Relaxed structures: amorphous Ga87Zn13 oxide

A learned potential made each cell by melting and quenching, and DFT then relaxed it at 0 K.

A cell of the glass, with its volume free (Ga36O59Zn5), relaxed in r2SCAN+rVV10:
100
Lattice="10.5829 0 0 0 10.5829 0 0 0 10.5829" pbc="T T T"
O 0.678 6.823 0.041
O 4.185 8.24 0.026
Ga 10.232 5.215 0.113
O 8.511 6.14 0.078
O 2.805 0.672 0.203
Ga 7.551 3.209 0.259
O 9.42 3.514 0.379
O 9.245 9.028 0.51
O 7.639 1.397 0.722
O 6.871 8.139 0.851
Ga 1.149 0.244 1.017
O 1.486 9.019 1.015
O 5.172 0.163 1.097
O 10.068 1.046 1.222
O 1.027 4.435 1.202
Zn 2.907 4.732 1.163
Ga 6.886 5.998 1.384
Ga 5.286 8.907 1.397
Ga 0.134 2.891 1.641
Ga 3.696 1.376 1.78
Ga 1.228 7.338 1.772
O 7.19 4.131 1.852
O 4.069 3.227 1.967
Ga 8.575 8.294 2.078
O 1.655 1.749 2.189
Zn 8.566 0.977 2.506
O 2.545 6.345 2.513
O 5.319 5.921 2.572
O 10.186 7.37 2.705
O 7.634 6.95 3.011
O 4.808 8.531 3.111
O 8.178 9.759 3.109
O 9.854 3.117 3.224
Ga 4.903 4.261 3.281
O 3.324 0.338 3.373
Ga 8.041 3.615 3.501
Ga 1.663 0.996 3.945
Ga 5.951 7.205 3.895
O 0.477 10.212 3.938
O 7.847 1.805 4.115
Ga 9.758 6.423 4.242
Ga 2.399 5.91 4.299
O 6.252 3.751 4.439
Ga 4.392 9.787 4.447
O 5.67 0.55 4.507
O 8.608 5.035 4.626
Ga 7.238 10.158 4.615
O 3.684 4.579 4.706
O 0.695 5.453 4.746
Zn 0.078 3.601 4.93
O 1.714 2.43 5.078
O 6.17 8.747 5.214
Ga 6.249 2.108 5.277
Ga 10.121 9.637 5.366
O 5.881 6.333 5.53
O 3.193 7.075 5.497
O 9.833 7.786 5.604
O 8.464 10.331 5.94
Zn 7.346 5.139 6.061
O 3.578 9.723 6.154
Ga 2.851 2.883 6.423
Ga 4.346 5.56 6.37
O 4.619 2.156 6.489
O 9.683 3.014 6.468
O 0.137 0.172 6.728
Ga 9 1.291 6.885
O 7.15 1.983 6.918
Zn 6.089 7.882 6.898
Ga 2.805 8.075 7.045
O 2.896 4.54 7.213
Ga 4.067 0.548 7.311
Ga 10.026 7.052 7.34
O 5.832 4.702 7.372
O 8.763 5.675 7.501
O 1.31 6.93 7.616
O 2.503 1.524 7.781
O 4.285 7.109 7.82
Ga 6.216 3.077 8.108
Ga 1.187 0.296 8.16
Ga 9.504 3.671 8.186
O 2.302 9.316 8.47
Ga 1.916 5.404 8.556
O 6.885 7.53 8.566
O 9.44 1.79 8.675
O 9.593 8.257 8.653
O 4.883 10.49 8.828
O 7.779 3.911 9.019
O 0.295 4.631 8.955
Ga 7.473 5.798 9.048
O 7.618 10.335 9.355
Ga 4.556 6.65 9.643
Ga 7.937 8.539 9.736
O 0.33 10.483 9.74
O 5.832 2.479 9.792
O 3.127 5.51 9.941
Ga 3.472 9.782 9.874
Ga 6.166 0.686 10.138
Ga 0.212 8.552 10.074
Ga 9.115 0.687 10.159
O 5.966 5.664 10.289

A cell of the glass, with its volume free (Ga36O60Zn6), relaxed in r2SCAN+rVV10:
102
Lattice="10.7394 0 0 0 10.7394 0 0 0 10.7394" pbc="T T T"
O 2.733 1.271 0.064
O 10.527 1.731 0.226
Ga 6.366 0.843 0.289
O 3.901 5.048 0.349
Ga 5.545 5.967 0.391
O 7.73 2.252 0.524
Zn 10.181 6.044 0.475
Ga 10.595 8.872 0.557
Ga 7.41 8.582 0.696
O 7.808 10.416 0.656
O 5.136 2.296 0.758
Ga 1.3 2.458 1.014
O 5.619 7.713 1.063
Ga 9.111 0.976 1.209
O 0.752 7.446 1.262
Ga 4.151 8.935 1.453
O 5.275 10.524 1.497
Zn 6.54 3.422 1.605
O 6.83 5.315 1.565
O 10.287 10.228 1.741
Ga 3.868 1.022 1.859
O 2.887 2.695 2.037
O 2.741 10.159 1.952
O 9.547 5.516 2.381
O 7.873 8.097 2.532
O 0.515 2.995 2.658
Ga 7.897 6.21 2.802
O 3.425 7.745 2.836
Ga 1.476 7.497 2.912
O 8.947 1.112 3.105
O 6.215 2.912 3.393
Ga 10.614 4.512 3.494
O 1.406 5.712 3.47
Ga 10.3 10.303 3.598
Ga 2.033 2.293 3.704
O 3.666 1.199 3.81
O 4.758 5.308 3.834
O 0.816 8.865 3.92
Ga 7.316 9.274 3.868
Zn 2.414 10.016 3.888
Ga 7.532 1.749 4.05
O 6.444 0.184 4.13
Ga 4.588 7.187 4.185
O 0.953 0.791 4.341
Ga 2.961 5.162 4.294
O 7.456 5.643 4.517
O 5.992 8.216 4.634
Ga 6.174 4.218 4.729
O 8.923 9.623 4.788
Ga 4.833 0.502 5.035
O 2.421 3.594 4.992
O 10.281 3.769 5.148
O 3.667 9.81 5.386
O 7.459 2.858 5.522
O 3.265 6.667 5.453
Ga 0.621 0.877 6.212
O 9.571 1.266 6.333
Ga 0.982 3.752 6.337
Ga 7.504 5.99 6.38
O 5.834 4.97 6.522
Zn 6.022 8.772 6.497
Ga 8.734 10.363 6.527
O 4.916 1.559 6.583
Ga 8.865 3.117 6.748
O 0.991 9.945 6.739
O 6.928 10.526 6.763
O 1.817 2.106 6.894
O 1.068 5.465 6.954
Ga 2.538 6.518 7.143
O 7.455 7.646 7.058
Ga 2.92 9.464 7.056
O 8.702 4.977 7.232
O 4.575 8.674 7.65
Ga 3.43 1.778 7.702
Ga 6.413 1.255 7.762
O 10.496 3.39 7.8
O 2.023 8.062 7.89
O 9.934 7.298 8.094
Ga 0.296 8.825 8.13
O 9.282 9.714 8.139
O 7.625 2.529 8.21
Ga 5.105 4.685 8.201
O 3.048 0.106 8.344
Ga 10.298 5.477 8.283
O 3.537 5.66 8.433
Ga 8.364 8.135 8.669
O 4.275 3.045 8.759
Ga 5.182 9.314 9.234
O 5.749 0.397 9.304
Zn 10.513 3.028 9.622
O 6.255 5.102 9.586
O 6.778 8.451 9.619
Zn 7.752 3.763 9.739
O 0.822 6.102 9.704
O 0.76 9.591 9.845
O 9.429 4.692 9.95
Ga 2.426 5.419 9.984
Ga 2.417 10.366 10.07
O 1.842 3.615 10.304
O 3.716 9.048 10.356
Ga 3.703 3.061 10.61
O 9.064 7.897 10.687

A cell of the glass, with its volume free (Ga36O59Zn5), relaxed in r2SCAN+rVV10:
100
Lattice="10.6638 0 0 0 10.6638 0 0 0 10.6638" pbc="T T T"
Ga 7.639 0.27 0.07
O 4.367 8.234 0.109
Ga 1.537 10.57 0.146
Ga 9.51 2.78 0.807
O 5.904 10.653 0.856
O 9.175 0.901 1.033
O 9.963 7.824 1.044
Ga 2.018 3.162 1.152
Zn 2.887 7.611 1.157
Ga 8.127 8.198 1.224
O 6.579 7.225 1.301
O 1.553 1.306 1.362
Ga 6.229 3.648 1.384
O 0.268 3.674 1.518
O 1.723 9.313 1.531
O 7.977 3.284 1.808
O 4.999 2.487 2.104
Ga 5.291 0.713 2.439
O 5.541 4.963 2.501
O 1.691 6.781 2.541
Ga 0.435 8.199 2.507
O 2.621 4.065 2.611
O 8.138 9.477 2.584
Ga 9.25 0.281 2.834
Ga 1.909 0.265 2.891
Ga 5.781 6.739 2.92
Zn 0.748 4.887 3.066
O 3.757 10.52 3.062
O 4.234 7.668 3.193
Ga 4.246 3.896 3.42
O 0.223 10.076 3.443
O 9.445 5.062 3.475
Ga 8.541 3.487 3.607
O 6.482 0.399 3.804
O 9.363 1.822 3.826
O 7.205 7.358 3.963
O 10.073 7.764 4.017
O 1.817 1.558 4.21
Ga 2.654 6.595 4.228
Ga 7.166 9.3 4.308
Ga 8.809 6.485 4.405
Ga 4.072 9.244 4.407
O 4.063 5.388 4.699
O 4.539 2.66 4.808
O 7.171 3.737 4.759
O 2.441 8.394 4.834
O 1.283 5.445 4.912
Zn 6.349 1.996 4.978
Zn 0.158 1.651 5.132
Ga 10.405 9.139 5.25
O 8.724 10.019 5.193
O 5.608 8.975 5.44
Ga 3.135 1.661 5.499
O 3.467 10.563 5.966
O 8.572 6.292 6.213
O 10.56 3.084 6.276
Ga 3.966 4.577 6.366
Zn 7.14 4.805 6.396
O 0.726 10.49 6.362
Ga 1.247 4.44 6.497
Ga 2.208 9.147 6.544
O 2.679 3.154 6.557
O 0.489 8.018 6.587
O 6.705 1.203 6.658
Ga 8.162 0.126 6.834
Ga 10.121 6.587 7.213
O 2.694 5.599 7.339
Ga 5.434 8.982 7.335
O 5.428 4.709 7.422
O 7.524 9.201 7.406
O 3.447 8.401 7.7
O 9.346 1.138 7.792
O 7.973 3.821 7.776
Ga 9.713 3.195 7.93
O 0.076 5.002 7.862
Ga 0.266 0.324 8.122
Ga 6.049 1.418 8.347
O 4.516 2.427 8.415
O 5.932 7.64 8.51
O 5.332 10.369 8.591
Ga 2.998 6.831 8.68
O 9.591 7.531 8.71
Ga 7.786 7.969 8.767
O 1.155 1.721 8.854
Ga 2.921 1.918 9.171
Ga 4.662 4.179 9.178
Ga 7.808 4.511 9.46
O 7.28 1.619 9.639
O 0.397 9.809 9.581
O 9.384 3.542 9.83
O 4.208 5.866 9.785
O 7.543 6.29 9.804
O 1.772 7.233 10.027
Ga 0.113 7.959 10.005
O 3.175 0.276 10.073
Ga 5.701 6.914 10.248
O 3.054 3.375 10.303
O 6.179 4.029 10.278
O 7.924 9.154 10.3
Ga 4.705 9.924 10.259

A cell of the glass, with its volume free (Ga36O59Zn5), relaxed in r2SCAN+rVV10:
100
Lattice="10.6857 0 0 0 10.6857 0 0 0 10.6857" pbc="T T T"
O 5.619 2.103 0.041
Zn 3.018 5.34 0.16
O 2.565 8.03 0.232
O 3.243 0.242 0.426
Ga 5.964 6.162 0.424
O 7.283 7.499 0.418
Ga 6.324 9.064 0.672
O 0.88 2.486 0.966
O 6.799 4.641 1.035
O 7.253 10.626 1.031
Zn 10.029 5.578 1.098
O 1.375 5.132 1.23
Zn 4.103 1.762 1.29
O 4.407 6.161 1.323
Ga 9.784 2.395 1.394
Ga 3.169 9.322 1.384
O 9.175 4.027 1.927
O 4.977 9.017 1.93
Zn 1.541 6.943 2.048
Ga 1.745 3.651 2.366
O 10.258 6.904 2.432
O 3.516 3.225 2.5
O 9.37 1.112 2.637
Ga 7.506 0.735 2.714
Ga 7.471 4.199 2.791
O 2.25 8.544 2.787
O 4.686 0.963 3.076
O 6.916 2.421 3.11
Ga 4.495 5.91 3.167
O 2.704 5.776 3.5
Ga 5.045 2.78 3.633
O 5.663 4.564 3.627
O 1.822 0.29 3.679
O 0.724 2.862 3.701
Ga 5.458 9.134 3.703
O 7.166 9.932 3.769
Ga 0.124 1.02 3.895
O 5.584 7.261 4.021
O 8.155 5.339 4.099
Ga 9.725 6.466 4.144
Ga 1.355 9.172 4.26
O 10.263 9.89 4.283
Ga 3.418 0.702 4.521
O 4.112 9.66 4.773
O 0.205 5.152 4.914
Ga 8.599 9.457 4.925
Ga 6.936 6.421 4.999
O 0.523 7.51 4.965
Ga 1.838 6.048 5.066
O 8.405 7.636 5.092
O 4.445 2.18 5.371
Ga 0.308 3.44 5.535
O 10.479 1.592 5.697
O 2.096 8.925 6.015
O 7.253 2.566 6.346
O 8.26 10.606 6.318
O 2.416 0.908 6.359
O 6.167 5.454 6.372
O 3.034 6.155 6.438
O 1.848 3.694 6.573
Ga 3.823 9.223 6.619
Zn 5.919 1.275 6.707
Ga 8.892 1.798 6.732
Ga 0.705 8.021 6.837
Ga 3.301 2.547 6.856
O 5.438 10.182 6.878
O 9.547 3.68 6.965
Ga 7.431 4.269 7.158
Ga 0.802 0.598 7.361
O 4.841 7.849 7.548
O 8.421 5.831 7.644
Ga 4.778 5.956 7.579
O 10.645 9.507 7.583
O 0.603 6.418 7.709
O 4.154 4.108 7.815
Ga 2.162 5.192 7.845
Ga 8.875 10.088 8.051
O 9.784 1.087 8.21
Ga 10.046 5.07 8.224
O 4.368 1.597 8.264
Ga 6.168 9.248 8.262
O 7.895 8.465 8.374
O 2.964 9.506 8.383
O 7.236 0.175 8.81
O 1.688 1.344 8.906
O 6.825 3.571 8.856
O 0.909 4.319 9.063
O 3.294 6.197 9.077
Ga 7.797 6.787 9.15
O 6.026 6.101 9.245
Ga 3.267 0.396 9.265
Ga 4.913 3.119 9.29
Ga 3.576 8.042 9.376
O 5.21 9.066 9.87
Ga 1.55 2.846 9.962
O 9.078 5.417 10.023
Ga 7.13 1.17 10.304
O 3.307 3.401 10.353
Ga 7.856 3.976 10.369
O 8.597 2.29 10.628

A cell of the glass, with its volume free (Ga36O60Zn6), relaxed in r2SCAN+rVV10:
102
Lattice="10.8135 0 0 0 10.8135 0 0 0 10.8135" pbc="T T T"
O 5.51 1.489 0.049
O 9.709 6.897 0.041
O 2.537 2.156 0.054
Ga 8.266 8.153 0.085
O 4.762 5.587 0.325
O 8.421 2.022 0.51
Ga 6.721 2.791 0.483
O 3.017 10.149 0.493
Ga 3.86 1.073 0.679
O 1.792 5.452 0.751
O 1.098 8.396 0.995
O 9.355 9.631 1.049
Ga 9.589 3.554 1.211
Ga 0.379 6.59 1.171
Ga 8.596 0.439 1.395
Zn 2.005 3.57 1.431
O 0.286 2.621 1.647
O 6.909 4.086 1.731
O 7.581 7.535 1.754
O 4.596 8.719 1.862
Ga 5.25 4.799 2.008
O 9.934 5.156 2.062
O 3.913 3.534 2.186
Ga 10.701 9.31 2.286
Ga 6.357 8.856 2.402
O 7.148 10.573 2.443
O 3.839 0.665 2.494
Ga 2.971 9.794 2.456
Ga 8.788 6.465 2.62
O 1.134 10.614 2.77
O 10.52 7.482 2.9
O 9.298 1.201 2.979
Ga 0.41 1.537 3.21
O 5.241 6.042 3.326
Ga 3.676 2.201 3.499
O 1.885 2.698 3.739
Zn 3.54 6.745 3.702
O 2.791 8.551 3.842
Ga 8.211 10.799 3.977
O 1.805 6.028 4.112
O 9.645 9.614 4.135
O 8.064 6.306 4.218
O 6.364 8.643 4.262
Ga 0.638 7.376 4.563
Ga 6.238 6.829 4.741
O 4.71 1.868 4.886
Zn 2.01 4.29 4.906
O 0.033 1.305 5.169
O 8.891 3.896 5.423
O 7.302 0.327 5.517
Ga 10.679 10.279 5.533
O 4.486 7.129 5.665
O 1.077 8.915 5.706
Ga 8.878 5.774 5.828
Ga 3.047 8.514 5.758
Zn 5.839 9.756 5.773
O 10.363 6.876 6.031
Ga 10.309 2.83 6.099
O 3.636 4.399 6.074
O 7.027 6.168 6.335
O 3.964 9.989 6.339
Ga 4.531 2.815 6.381
O 0.808 4.052 6.402
Ga 7.818 3.729 7.035
O 2.403 7.198 7.019
Ga 8.158 0.63 7.086
O 6.199 3.066 7.102
Ga 3.82 5.935 7.119
O 9.703 10.389 7.12
O 9.036 2.264 7.436
O 6.616 8.909 7.421
Ga 0.646 7.272 7.555
O 8.824 5.105 7.72
Ga 6.734 7.154 7.836
O 3.999 1.781 7.875
Ga 3.673 10.784 7.973
Ga 1.29 4.33 8.191
O 5.178 6.268 8.379
O 7.176 0.721 8.614
O 0.697 2.704 8.699
O 2.94 4.993 8.718
O 0.34 5.856 8.72
Zn 5.697 2.061 8.847
O 0.484 8.568 8.883
Ga 10.069 9.935 8.903
O 2.06 10.607 8.874
Ga 6.679 9.819 9.084
O 4.787 10.051 9.237
O 8.501 9.134 9.319
Zn 9.59 2.324 9.377
Ga 9.367 5.673 9.436
O 7.502 6.576 9.53
Ga 1.405 1.349 9.678
O 6.589 3.681 9.665
Ga 6.031 5.393 9.8
O 10.483 0.599 9.923
O 3.229 7.779 10.046
Ga 1.825 9.048 10.163
O 9.489 4.042 10.261
Ga 3.084 5.945 10.314
Ga 4.552 8.928 10.793
O 6.449 8.962 10.769

A cell of the glass, with its volume free (Ga36O59Zn5), relaxed in r2SCAN+rVV10:
100
Lattice="10.7009 0 0 0 10.7009 0 0 0 10.7009" pbc="T T T"
O 0.955 8.265 0.029
Ga 3.792 2.582 0.148
O 3.621 9.517 0.137
O 7.412 7.077 0.314
O 9.996 1.899 0.631
Ga 5.044 5.51 0.933
Ga 7.994 8.78 0.951
O 4.081 7.117 1.06
Ga 2.801 0.103 1.166
Ga 1.997 4.852 1.209
O 9.561 4.685 1.258
Zn 5.777 0.641 1.361
O 3.767 4.191 1.377
O 8.834 10.392 1.468
Ga 8.168 5.934 1.568
O 6.262 9.422 1.579
O 3.865 1.543 1.846
Zn 0.352 7.707 1.777
O 6.5 5.146 2.05
O 1.542 3.218 2.128
O 1.231 0.174 2.21
Ga 0.347 1.779 2.157
O 9.082 7.605 2.195
Ga 4.755 8.502 2.171
O 1.009 5.85 2.384
O 6.799 1.779 2.48
O 3.567 9.815 2.693
Ga 8.359 0.856 2.826
Ga 10.33 4.752 3.004
Ga 3.292 2.829 3.07
O 9.758 1.877 3.424
O 1.295 8.122 3.402
O 8.588 5.508 3.525
Ga 1.967 9.785 3.573
O 4.589 7.43 3.69
O 4.963 3.231 3.829
Ga 6.924 4.476 3.795
Zn 2.671 6.884 4.042
Ga 9.029 7.346 4.173
O 7.477 0.223 4.329
Ga 6.171 1.667 4.334
O 2.981 4.959 4.446
O 10.678 4.072 4.617
O 2.231 2.33 4.663
O 9.754 9.102 4.703
O 7.423 3.029 4.8
O 7.378 7.994 4.8
O 5.991 5.436 5.149
Ga 5.717 7.304 5.147
Ga 1.658 4.025 5.326
Ga 4.539 4.314 5.272
O 1.647 10.09 5.323
O 4.934 0.875 5.409
Zn 9.287 2.78 5.356
Ga 8.101 9.627 5.376
O 10.199 6.768 5.533
Ga 1.425 1.114 5.831
Ga 0.536 8.428 5.763
O 2.105 7.418 5.881
O 10.355 1.339 6.257
O 5.052 7.876 6.703
O 4.129 3.374 6.756
Ga 4.23 1.483 6.947
O 9.046 4.186 6.86
Ga 10.292 5.53 6.876
O 1.135 4.419 7.01
O 8.199 10.22 7.09
Ga 3.381 7.374 7.157
O 2.347 1.35 7.436
Ga 9.93 0.016 7.49
O 0.082 9.042 7.532
O 3.369 5.678 7.857
Ga 7.738 4.598 8.02
O 7.593 6.388 8.034
O 6.259 3.448 8.145
O 4.977 0.39 8.272
Ga 4.596 4.374 8.402
Zn 6.874 10.254 8.434
O 0.139 6.343 8.511
Ga 1.758 5.008 8.733
O 3.031 8.325 8.707
O 10.635 0.712 9.046
Ga 1.449 1.876 9.021
Ga 4.32 9.606 9.117
Ga 10.554 8.095 9.172
O 3.262 3.48 9.316
Ga 6.535 7.024 9.337
O 5.984 8.771 9.302
O 0.693 3.564 9.543
O 7.82 0.857 9.562
Ga 6.915 2.438 9.598
O 8.216 3.795 9.724
O 5.422 5.53 9.81
O 9.125 9.08 9.991
Ga 9.39 0.298 10.438
O 2.151 5.845 10.388
O 2.401 1.32 10.484
Ga 9.83 3.538 10.504
Ga 2.734 7.695 10.482
O 5.522 2.014 10.648
